Relaxed structures: Fd-3m NdMg2(100) on Pnnm OsP2(101)

1 cell of NdMg2(100) on 1 of OsP2(101), with [01-1] along [10-1]; the film is strained by −3.7% and −4.0% in the plane and +2.5% along its normal. The learned potential PET-MAD placed the film on the substrate, for up to three pairs of terminations. DFT then relaxed up to 6 Å on each side of the interface, with the rest of the substrate held and the rest of the film rigid, and the same atoms of each slab alone.

The interface (12 Mg, 6 Nd, 18 Os and 36 P atoms), relaxed in r2SCAN+rVV10:
72
Lattice="5.8719 0 0 0 5.8946 0 0 0 48" pbc="T T F"
P 5.146 3.721 6.749
P 2.208 5.129 6.744
Os 2.994 3.022 7.153
Os 0.06 5.828 7.155
P 3.725 0.76 7.26
P 0.787 2.197 7.259
P 3.655 3.693 9.181
P 0.72 5.153 9.182
Os 4.367 0.008 9.6
Os 1.428 2.942 9.598
P 2.166 0.752 9.991
P 5.098 2.198 9.992
P 2.19 3.696 11.69
P 5.126 5.146 11.69
Os 2.907 0 12.103
Os 5.843 2.947 12.103
P 0.689 0.748 12.517
P 3.625 2.199 12.517
P 0.727 3.696 14.23
P 3.663 5.146 14.23
Os 1.444 0 14.643
Os 4.38 2.947 14.643
P 5.098 0.748 15.057
P 2.162 2.199 15.057
P 5.136 3.696 16.77
P 2.2 5.146 16.77
Os 5.853 0 17.183
Os 2.917 2.947 17.183
P 3.634 0.748 17.596
P 0.698 2.199 17.596
P 3.672 3.696 19.31
P 0.736 5.146 19.31
Os 4.39 0 19.723
Os 1.454 2.947 19.723
P 2.171 0.748 20.136
P 5.107 2.199 20.136
P 2.209 3.696 21.85
P 5.145 5.146 21.85
Os 2.926 0 22.263
Os 5.862 2.947 22.263
P 0.708 0.748 22.676
P 3.644 2.199 22.676
P 0.734 3.708 24.386
P 3.669 5.144 24.387
Os 1.456 0.002 24.803
Os 4.383 2.952 24.799
P 5.103 0.739 25.217
P 2.176 2.212 25.218
P 5.117 3.687 26.949
P 2.158 5.149 26.994
Os 5.814 0.021 27.317
Os 2.904 2.909 27.332
P 0.713 2.192 27.714
P 3.619 0.764 27.775
Mg 1.086 4.287 29.219
Mg 4.055 4.515 29.225
Nd 5.308 1.418 30.14
Mg 2.477 2.96 31.518
Mg 2.444 5.856 31.539
Nd 5.395 4.393 32.596
Mg 0.964 1.445 33.701
Mg 3.916 1.458 33.71
Nd 2.441 4.403 34.861
Mg 5.377 2.929 35.97
Mg 5.377 5.877 35.97
Nd 2.441 1.452 37.035
Mg 0.966 4.401 38.201
Mg 3.91 4.401 38.209
Nd 5.373 1.456 39.341
Mg 2.434 2.911 40.46
Mg 2.432 5.892 40.459
Nd 5.371 4.398 41.302

The strained slab of Fd-3m NdMg2(100) alone (12 Mg and 6 Nd atoms), relaxed in r2SCAN+rVV10:
18
Lattice="5.8719 0 0 0 5.8946 0 0 0 25.6" pbc="T T F"
Mg 0.849 4.449 6.838
Mg 3.808 4.449 6.837
Nd 5.265 1.503 7.96
Mg 2.329 0.037 9.007
Mg 2.329 2.966 9.007
Nd 5.265 4.448 10.02
Mg 0.855 1.502 11.204
Mg 3.806 1.502 11.204
Nd 2.331 4.45 12.34
Mg 5.267 0.029 13.449
Mg 5.267 2.976 13.449
Nd 2.332 1.498 14.514
Mg 0.857 4.447 15.68
Mg 3.801 4.447 15.688
Nd 5.264 1.503 16.82
Mg 2.323 0.043 17.938
Mg 2.324 2.958 17.939
Nd 5.262 4.444 18.781

The interface (12 Mg, 6 Nd, 18 Os and 36 P atoms), relaxed in r2SCAN+rVV10:
72
Lattice="5.8719 0 0 0 5.8946 0 0 0 48" pbc="T T F"
P 5.146 3.721 6.881
P 2.208 5.129 6.877
Os 2.994 3.022 7.286
Os 0.06 5.828 7.288
P 3.725 0.76 7.393
P 0.787 2.197 7.392
P 3.655 3.693 9.313
P 0.72 5.153 9.314
Os 4.367 0.008 9.732
Os 1.428 2.942 9.73
P 2.166 0.752 10.124
P 5.098 2.198 10.124
P 2.19 3.696 11.823
P 5.126 5.146 11.823
Os 2.907 0 12.236
Os 5.843 2.947 12.236
P 0.689 0.748 12.649
P 3.625 2.199 12.649
P 0.727 3.696 14.362
P 3.663 5.146 14.362
Os 1.444 0 14.776
Os 4.38 2.947 14.776
P 5.098 0.748 15.189
P 2.162 2.199 15.189
P 5.136 3.696 16.902
P 2.2 5.146 16.902
Os 5.853 0 17.316
Os 2.917 2.947 17.316
P 3.634 0.748 17.729
P 0.698 2.199 17.729
P 3.672 3.696 19.442
P 0.736 5.146 19.442
Os 4.39 0 19.855
Os 1.454 2.947 19.855
P 2.171 0.748 20.269
P 5.107 2.199 20.269
P 2.209 3.696 21.982
P 5.145 5.146 21.982
Os 2.926 0 22.395
Os 5.862 2.947 22.395
P 0.708 0.748 22.809
P 3.644 2.199 22.809
P 0.75 3.708 24.503
P 3.676 5.148 24.533
Os 1.466 0.004 24.93
Os 4.399 2.948 24.935
P 2.176 2.201 25.335
P 5.126 0.741 25.369
P 5.155 3.704 27.016
P 2.14 5.126 27.166
Os 2.89 2.919 27.44
Os 5.859 0.019 27.476
P 3.662 0.762 27.87
P 0.691 2.259 27.935
Nd 4.09 4.427 29.506
Mg 5.355 1.304 30.025
Mg 2.363 1.4 29.967
Nd 0.984 4.213 30.673
Mg 3.882 2.797 32.335
Mg 3.866 5.78 32.395
Nd 0.945 1.318 33.287
Mg 2.416 4.262 34.514
Mg 5.352 4.262 34.514
Nd 3.884 1.315 35.623
Mg 0.948 2.793 36.757
Mg 0.945 5.733 36.758
Nd 3.879 4.259 37.911
Mg 2.413 1.311 38.961
Mg 5.355 1.313 38.966
Nd 0.954 4.259 40.089
Mg 3.885 2.781 41.141
Mg 3.887 5.745 41.145

The strained slab of Fd-3m NdMg2(100) alone (12 Mg and 6 Nd atoms), relaxed in r2SCAN+rVV10:
18
Lattice="5.8719 0 0 0 5.8946 0 0 0 25.6" pbc="T T F"
Nd 3.913 4.171 6.862
Mg 2.444 1.224 7.639
Mg 5.445 1.224 7.617
Nd 1.016 4.171 8.871
Mg 3.952 2.702 9.895
Mg 3.953 5.639 9.895
Nd 1.018 1.223 11.044
Mg 2.479 4.171 12.152
Mg 5.415 4.171 12.152
Nd 3.947 1.224 13.261
Mg 1.011 2.701 14.395
Mg 1.008 5.641 14.396
Nd 3.942 4.168 15.549
Mg 2.476 1.22 16.599
Mg 5.419 1.221 16.603
Nd 1.018 4.167 17.726
Mg 3.948 2.69 18.779
Mg 3.95 5.653 18.783

The interface (12 Mg, 6 Nd, 18 Os and 36 P atoms), relaxed in r2SCAN+rVV10:
72
Lattice="5.8719 0 0 0 5.8946 0 0 0 48" pbc="T T F"
P 5.146 3.721 6.584
P 2.208 5.129 6.58
Os 2.994 3.022 6.989
Os 0.06 5.828 6.991
P 3.725 0.76 7.096
P 0.787 2.197 7.095
P 3.655 3.693 9.017
P 0.72 5.153 9.017
Os 4.367 0.008 9.436
Os 1.428 2.942 9.433
P 2.166 0.752 9.827
P 5.098 2.198 9.828
P 2.19 3.696 11.526
P 5.126 5.146 11.526
Os 2.907 0 11.939
Os 5.843 2.947 11.939
P 0.689 0.748 12.352
P 3.625 2.199 12.352
P 0.727 3.696 14.065
P 3.663 5.146 14.065
Os 1.444 0 14.479
Os 4.38 2.947 14.479
P 5.098 0.748 14.892
P 2.162 2.199 14.892
P 5.136 3.696 16.605
P 2.2 5.146 16.605
Os 5.853 0 17.019
Os 2.917 2.947 17.019
P 3.634 0.748 17.432
P 0.698 2.199 17.432
P 3.672 3.696 19.145
P 0.736 5.146 19.145
Os 4.39 0 19.558
Os 1.454 2.947 19.558
P 2.171 0.748 19.972
P 5.107 2.199 19.972
P 2.209 3.696 21.685
P 5.145 5.146 21.685
Os 2.926 0 22.098
Os 5.862 2.947 22.098
P 0.708 0.748 22.512
P 3.644 2.199 22.512
P 0.74 3.698 24.223
P 3.683 5.137 24.213
Os 4.389 2.948 24.632
Os 1.468 5.893 24.646
P 5.108 0.733 25.058
P 2.175 2.208 25.056
P 5.093 3.694 26.807
P 2.199 5.17 26.804
Os 5.836 0.025 27.143
Os 2.893 2.932 27.161
P 0.7 2.141 27.536
P 3.666 0.791 27.71
Mg 1.092 4.191 28.863
Nd 4.034 4.539 29.495
Mg 5.619 1.417 30.012
Mg 2.582 1.625 30.05
Nd 1.201 4.41 31.92
Mg 4.152 0.039 32.625
Mg 4.138 2.927 32.597
Nd 1.223 1.453 33.595
Mg 2.673 4.409 34.89
Mg 5.609 4.409 34.89
Nd 4.145 1.467 35.958
Mg 1.211 2.937 37.121
Mg 1.208 5.877 37.129
Nd 4.143 4.43 38.255
Mg 2.681 1.463 39.343
Mg 5.609 1.465 39.346
Nd 1.225 4.356 40.374
Mg 4.154 5.696 41.371

The strained slab of Fd-3m NdMg2(100) alone (12 Mg and 6 Nd atoms), relaxed in r2SCAN+rVV10:
18
Lattice="5.8719 0 0 0 5.8946 0 0 0 26.88" pbc="T T F"
Mg 1.192 5.242 6.942
Nd 4.128 4.066 8.07
Mg 2.656 1.152 8.933
Mg 5.6 1.152 8.933
Nd 1.192 4.116 10.058
Mg 4.128 2.623 11.2
Mg 4.128 5.557 11.202
Nd 1.192 1.144 12.325
Mg 2.659 4.087 13.448
Mg 5.595 4.087 13.448
Nd 4.131 1.144 14.516
Mg 1.197 2.615 15.68
Mg 1.194 5.555 15.687
Nd 4.128 4.108 16.813
Mg 2.666 1.141 17.902
Mg 5.595 1.142 17.904
Nd 1.21 4.033 18.932
Mg 4.139 5.373 19.929
